Relaxed structures from a DFT study of SiMe3Cl adsorbed on Si(100)-(2×1), with one OH and one H on each dimer, and every OH on the same side of the row

They can include metastable forms and reference structures, such as a clean host or a free molecule. Learned potentials proposed many of the starting structures, and made any amorphous part.

A slab (C3ClH33O4Si57), relaxed in r2SCAN+rVV10 with the first 32 atoms held:
98
Lattice="10.8715 0 0 0 10.8715 0 0 0 32" pbc="T T F"
H 0.806 0.806 5.006
H 6.239 0.804 5
H 1.912 1.912 5.006
H 7.35 1.914 5
H 3.524 3.524 5.006
H 8.957 3.522 5
H 4.63 4.63 5.006
H 10.068 4.632 5
H 0.804 6.239 5
H 6.242 6.242 5.006
H 7.348 7.348 5.006
H 1.914 7.35 5
H 3.522 8.957 5
H 8.959 8.959 5.006
H 4.632 10.068 5
H 10.066 10.066 5.006
Si 0 0 5.928
Si 5.436 0 5.928
Si 2.718 2.718 5.928
Si 8.154 2.718 5.928
Si 0 5.436 5.928
Si 5.436 5.436 5.928
Si 2.718 8.154 5.928
Si 8.154 8.154 5.928
Si 4.077 1.359 7.287
Si 9.513 1.359 7.287
Si 1.359 4.077 7.287
Si 6.795 4.077 7.287
Si 4.077 6.795 7.287
Si 9.513 6.795 7.287
Si 1.359 9.513 7.287
Si 6.795 9.513 7.287
Si 8.134 0.024 8.644
Si 5.463 2.703 8.644
Si 10.848 2.738 8.644
Si 8.169 5.409 8.644
Si 2.696 5.462 8.643
Si 0.027 8.14 8.644
Si 5.411 8.175 8.644
Si 2.733 10.844 8.644
Si 1.346 1.346 9.924
Si 4.089 4.093 9.921
Si 6.782 6.786 9.922
Si 9.525 9.526 9.926
Si 6.802 1.365 10.078
Si 9.507 4.071 10.077
Si 1.369 6.808 10.079
Si 4.068 9.504 10.08
Si 2.746 2.694 11.201
Si 8.179 8.128 11.207
Si 10.863 0.009 11.286
Si 5.425 5.45 11.28
Si 0.004 5.439 11.448
Si 8.162 2.711 11.495
Si 2.724 8.15 11.508
Si 5.437 10.866 11.452
Si 1.438 3.989 12.638
Si 6.887 9.433 12.649
Si 4.017 1.418 12.709
Si 6.732 4.145 12.731
Si 9.459 6.858 12.715
Si 9.574 1.3 12.802
Si 4.141 6.735 12.811
Si 1.293 9.585 12.755
Si 2.217 0.53 13.935
Si 4.941 3.206 13.926
Si 3.188 4.867 13.931
Si 7.67 5.934 13.932
Si 6.005 7.685 13.944
Si 10.354 8.656 13.941
Si 0.528 2.263 13.953
Si 8.617 10.345 13.96
H 2.606 0.216 15.341
H 5.282 2.841 15.336
H 8.038 5.586 15.34
H 10.688 8.262 15.345
O 0.191 2.811 15.482
O 2.562 5.061 15.474
O 5.81 8.317 15.48
O 8.077 10.694 15.489
H 0.799 3.502 15.775
H 2.417 7.848 15.845
H 7.368 10.11 15.787
H 3.226 5.223 16.16
H 5.559 7.684 16.167
H 3.511 9.094 16.464
C 2.654 8.466 16.715
H 1.796 9.12 16.897
H 1.299 5.681 17.716
Cl 4.633 6.176 17.708
Si 2.974 7.421 18.205
C 1.572 6.271 18.593
H 0.695 6.853 18.888
H 1.818 5.591 19.41
H 4.398 9.016 19.435
C 3.525 8.407 19.676
H 2.725 9.079 19.996
H 3.781 7.76 20.517

A slab (C3ClH33O4Si57), relaxed in r2SCAN+rVV10 with the first 32 atoms held:
98
Lattice="10.8715 0 0 0 10.8715 0 0 0 32" pbc="T T F"
H 0.806 0.806 5.006
H 6.239 0.804 5
H 1.912 1.912 5.006
H 7.35 1.914 5
H 3.524 3.524 5.006
H 8.957 3.522 5
H 4.63 4.63 5.006
H 10.068 4.632 5
H 0.804 6.239 5
H 6.242 6.242 5.006
H 7.348 7.348 5.006
H 1.914 7.35 5
H 3.522 8.957 5
H 8.959 8.959 5.006
H 4.632 10.068 5
H 10.066 10.066 5.006
Si 0 0 5.928
Si 5.436 0 5.928
Si 2.718 2.718 5.928
Si 8.154 2.718 5.928
Si 0 5.436 5.928
Si 5.436 5.436 5.928
Si 2.718 8.154 5.928
Si 8.154 8.154 5.928
Si 4.077 1.359 7.287
Si 9.513 1.359 7.287
Si 1.359 4.077 7.287
Si 6.795 4.077 7.287
Si 4.077 6.795 7.287
Si 9.513 6.795 7.287
Si 1.359 9.513 7.287
Si 6.795 9.513 7.287
Si 8.129 0.022 8.642
Si 5.452 2.693 8.644
Si 10.851 2.742 8.645
Si 8.18 5.419 8.643
Si 2.694 5.455 8.643
Si 0.018 8.127 8.644
Si 5.414 8.18 8.643
Si 2.742 10.856 8.644
Si 1.366 1.368 9.926
Si 4.065 4.067 9.925
Si 6.802 6.806 9.918
Si 9.502 9.506 9.919
Si 6.792 1.357 10.079
Si 9.52 4.084 10.08
Si 1.353 6.786 10.079
Si 4.081 9.52 10.079
Si 5.456 5.418 11.21
Si 0.015 10.851 11.214
Si 2.712 2.72 11.276
Si 8.153 8.155 11.264
Si 5.441 0 11.49
Si 8.159 2.719 11.461
Si 0.007 5.428 11.5
Si 2.72 8.148 11.456
Si 9.591 1.274 12.675
Si 4.016 1.427 12.747
Si 6.734 4.145 12.712
Si 4.156 6.706 12.666
Si 9.446 6.863 12.741
Si 1.292 9.566 12.706
Si 1.42 4.002 12.789
Si 6.859 9.447 12.765
Si 2.215 0.476 13.926
Si 4.941 3.24 13.935
Si 7.645 5.936 13.939
Si 5.908 7.624 13.936
Si 10.373 8.663 13.941
Si 8.673 10.391 13.949
Si 0.481 2.158 13.957
Si 3.232 4.965 13.957
H 2.536 0.065 15.323
H 5.372 2.886 15.319
H 7.993 5.559 15.344
H 10.753 8.308 15.343
O 8.249 0.016 15.483
O 10.755 2.393 15.498
O 2.797 5.487 15.471
O 5.308 7.935 15.463
H 8.833 0.697 15.841
H 3.377 6.157 15.848
H 5.704 8.668 15.945
H 5.325 0.452 16.005
H 0.539 2.614 16.169
H 4.237 10.214 16.863
C 5.035 0.077 16.988
Cl 2.929 2.508 17.247
H 5.911 10.456 17.425
H 6.228 3.101 17.472
Si 4.509 1.449 18.128
C 5.88 2.67 18.412
H 6.729 2.174 18.89
H 5.554 3.485 19.06
H 3.014 0.09 19.549
C 3.852 0.766 19.727
H 4.633 0.206 20.249
H 3.509 1.564 20.387

A slab (C3ClH33O4Si57), relaxed in r2SCAN+rVV10 with the first 32 atoms held:
98
Lattice="10.8715 0 0 0 10.8715 0 0 0 32" pbc="T T F"
H 0.806 0.806 5.006
H 6.239 0.804 5
H 1.912 1.912 5.006
H 7.35 1.914 5
H 3.524 3.524 5.006
H 8.957 3.522 5
H 4.63 4.63 5.006
H 10.068 4.632 5
H 0.804 6.239 5
H 6.242 6.242 5.006
H 7.348 7.348 5.006
H 1.914 7.35 5
H 3.522 8.957 5
H 8.959 8.959 5.006
H 4.632 10.068 5
H 10.066 10.066 5.006
Si 0 0 5.928
Si 5.436 0 5.928
Si 2.718 2.718 5.928
Si 8.154 2.718 5.928
Si 0 5.436 5.928
Si 5.436 5.436 5.928
Si 2.718 8.154 5.928
Si 8.154 8.154 5.928
Si 4.077 1.359 7.287
Si 9.513 1.359 7.287
Si 1.359 4.077 7.287
Si 6.795 4.077 7.287
Si 4.077 6.795 7.287
Si 9.513 6.795 7.287
Si 1.359 9.513 7.287
Si 6.795 9.513 7.287
Si 8.13 0.022 8.644
Si 5.449 2.692 8.644
Si 10.851 2.743 8.646
Si 8.185 5.418 8.642
Si 2.693 5.457 8.644
Si 0.017 8.124 8.642
Si 5.415 8.179 8.643
Si 2.742 10.86 8.645
Si 1.369 1.375 9.93
Si 4.06 4.065 9.925
Si 6.809 6.803 9.916
Si 9.504 9.501 9.918
Si 6.788 1.357 10.077
Si 9.522 4.085 10.084
Si 1.349 6.785 10.081
Si 4.081 9.523 10.076
Si 5.47 5.404 11.198
Si 0.025 10.843 11.208
Si 2.702 2.734 11.292
Si 8.15 8.156 11.268
Si 2.718 8.153 11.448
Si 5.437 0.003 11.491
Si 8.155 2.718 11.457
Si 0.008 5.427 11.51
Si 9.589 1.264 12.647
Si 4.161 6.701 12.626
Si 4.011 1.433 12.746
Si 6.731 4.134 12.723
Si 9.445 6.864 12.745
Si 1.3 9.569 12.718
Si 1.413 4.012 12.829
Si 6.855 9.45 12.77
Si 2.219 0.488 13.94
Si 7.639 5.937 13.935
Si 5.895 7.615 13.914
Si 10.373 8.667 13.939
Si 8.675 10.395 13.944
Si 0.455 2.143 13.955
Si 4.939 3.229 13.953
Si 3.264 4.979 13.953
H 2.567 0.111 15.345
H 7.966 5.576 15.348
H 10.752 8.324 15.344
H 5.322 2.873 15.353
O 5.24 7.886 15.433
O 8.273 0.023 15.477
O 10.665 2.316 15.474
O 2.96 5.598 15.47
H 3.542 6.337 15.69
H 8.847 0.723 15.814
H 0.555 5.673 16.017
H 5.757 8.421 16.042
H 0.423 2.523 16.184
H 10.063 4.663 16.53
C 10.781 5.417 16.857
H 10.222 6.313 17.143
Cl 1.947 3.084 17.691
H 2.902 6.251 18.032
Si 0.915 4.823 18.296
C 2.206 6.038 18.843
H 1.737 6.976 19.148
H 9.986 3.535 19.396
C 10.703 4.295 19.712
H 2.774 5.651 19.691
H 10.138 5.15 20.093
H 0.42 3.886 20.534

A slab (C3ClH33O4Si57), relaxed in r2SCAN+rVV10 with the first 32 atoms held:
98
Lattice="10.8715 0 0 0 10.8715 0 0 0 32" pbc="T T F"
H 0.806 0.806 5.006
H 6.239 0.804 5
H 1.912 1.912 5.006
H 7.35 1.914 5
H 3.524 3.524 5.006
H 8.957 3.522 5
H 4.63 4.63 5.006
H 10.068 4.632 5
H 0.804 6.239 5
H 6.242 6.242 5.006
H 7.348 7.348 5.006
H 1.914 7.35 5
H 3.522 8.957 5
H 8.959 8.959 5.006
H 4.632 10.068 5
H 10.066 10.066 5.006
Si 0 0 5.928
Si 5.436 0 5.928
Si 2.718 2.718 5.928
Si 8.154 2.718 5.928
Si 0 5.436 5.928
Si 5.436 5.436 5.928
Si 2.718 8.154 5.928
Si 8.154 8.154 5.928
Si 4.077 1.359 7.287
Si 9.513 1.359 7.287
Si 1.359 4.077 7.287
Si 6.795 4.077 7.287
Si 4.077 6.795 7.287
Si 9.513 6.795 7.287
Si 1.359 9.513 7.287
Si 6.795 9.513 7.287
Si 8.132 0.024 8.643
Si 5.458 2.698 8.644
Si 10.848 2.74 8.643
Si 8.174 5.413 8.644
Si 2.697 5.459 8.644
Si 0.024 8.134 8.644
Si 5.413 8.175 8.644
Si 2.739 10.848 8.644
Si 1.353 1.355 9.92
Si 4.078 4.08 9.923
Si 6.79 6.791 9.925
Si 9.514 9.516 9.921
Si 6.796 1.36 10.079
Si 9.512 4.077 10.079
Si 1.364 6.799 10.08
Si 4.075 9.509 10.08
Si 2.727 2.703 11.229
Si 8.166 8.142 11.231
Si 5.439 5.428 11.256
Si 0.006 10.863 11.25
Si 8.16 2.713 11.48
Si 0.007 5.436 11.47
Si 2.723 8.15 11.489
Si 5.44 10.865 11.47
Si 9.583 1.284 12.735
Si 4.008 1.416 12.716
Si 1.433 3.996 12.703
Si 6.735 4.138 12.735
Si 4.146 6.717 12.748
Si 9.455 6.864 12.721
Si 6.871 9.431 12.706
Si 1.293 9.579 12.739
Si 2.217 0.507 13.943
Si 0.503 2.222 13.948
Si 4.933 3.205 13.927
Si 7.665 5.941 13.931
Si 5.946 7.65 13.949
Si 10.367 8.656 13.948
Si 8.642 10.358 13.947
Si 3.208 4.907 13.95
H 2.592 0.147 15.345
H 5.279 2.805 15.323
H 8.056 5.588 15.328
H 10.728 8.281 15.348
O 0.001 2.648 15.477
O 2.646 5.234 15.484
O 5.46 8.058 15.488
O 8.084 10.725 15.473
H 8.527 0.573 15.936
H 0.505 3.349 15.904
H 6.048 8.653 15.965
H 7.955 3.15 16.11
H 3.245 5.717 16.062
H 5.758 5.371 16.472
H 7.002 1.991 17.055
C 7.735 2.8 17.121
H 4.744 4.247 17.399
H 8.66 2.406 17.549
C 5.556 4.976 17.47
H 5.228 5.806 18.1
Si 7.074 4.172 18.191
Cl 8.553 5.633 18.32
H 5.971 2.792 19.907
C 6.743 3.566 19.917
H 7.643 3.14 20.363
H 6.399 4.377 20.56

A slab (H24O4Si56), relaxed in r2SCAN+rVV10 with the first 32 atoms held:
84
Lattice="10.8715 0 0 0 10.8715 0 0 0 28" pbc="T T F"
H 0.806 0.806 5.006
H 6.239 0.804 5
H 1.912 1.912 5.006
H 7.35 1.914 5
H 3.524 3.524 5.006
H 8.957 3.522 5
H 4.63 4.63 5.006
H 10.068 4.632 5
H 0.804 6.239 5
H 6.242 6.242 5.006
H 7.348 7.348 5.006
H 1.914 7.35 5
H 3.522 8.957 5
H 8.959 8.959 5.006
H 4.632 10.068 5
H 10.066 10.066 5.006
Si 0 0 5.928
Si 5.436 0 5.928
Si 2.718 2.718 5.928
Si 8.154 2.718 5.928
Si 0 5.436 5.928
Si 5.436 5.436 5.928
Si 2.718 8.154 5.928
Si 8.154 8.154 5.928
Si 4.077 1.359 7.287
Si 9.513 1.359 7.287
Si 1.359 4.077 7.287
Si 6.795 4.077 7.287
Si 4.077 6.795 7.287
Si 9.513 6.795 7.287
Si 1.359 9.513 7.287
Si 6.795 9.513 7.287
Si 8.133 0.024 8.644
Si 5.463 2.702 8.644
Si 10.848 2.739 8.644
Si 8.17 5.409 8.644
Si 2.697 5.46 8.644
Si 0.027 8.138 8.643
Si 5.412 8.175 8.644
Si 2.734 10.845 8.643
Si 1.348 1.349 9.922
Si 4.086 4.088 9.923
Si 6.784 6.786 9.923
Si 9.523 9.524 9.922
Si 6.8 1.365 10.079
Si 9.507 4.072 10.079
Si 1.366 6.803 10.079
Si 4.069 9.506 10.079
Si 2.744 2.691 11.21
Si 8.181 8.128 11.21
Si 10.863 0.009 11.274
Si 5.427 5.445 11.275
Si 8.162 2.71 11.495
Si 0.004 5.436 11.456
Si 2.721 8.151 11.5
Si 5.436 10.868 11.456
Si 4.012 1.412 12.722
Si 1.437 3.983 12.65
Si 6.729 4.143 12.734
Si 9.46 6.86 12.722
Si 6.889 9.435 12.651
Si 1.287 9.585 12.742
Si 9.578 1.295 12.79
Si 4.138 6.734 12.796
Si 2.215 0.51 13.948
Si 4.937 3.206 13.932
Si 3.188 4.876 13.93
Si 7.665 5.936 13.933
Si 5.995 7.684 13.93
Si 10.362 8.657 13.948
Si 0.525 2.25 13.96
Si 8.623 10.347 13.96
H 2.6 0.147 15.345
H 5.282 2.849 15.344
H 8.023 5.59 15.344
H 10.725 8.271 15.345
O 0.144 2.785 15.481
O 2.542 5.105 15.462
O 5.762 8.33 15.462
O 8.087 10.728 15.48
H 0.708 3.501 15.797
H 7.372 10.163 15.797
H 3.157 5.297 16.174
H 5.556 7.716 16.171
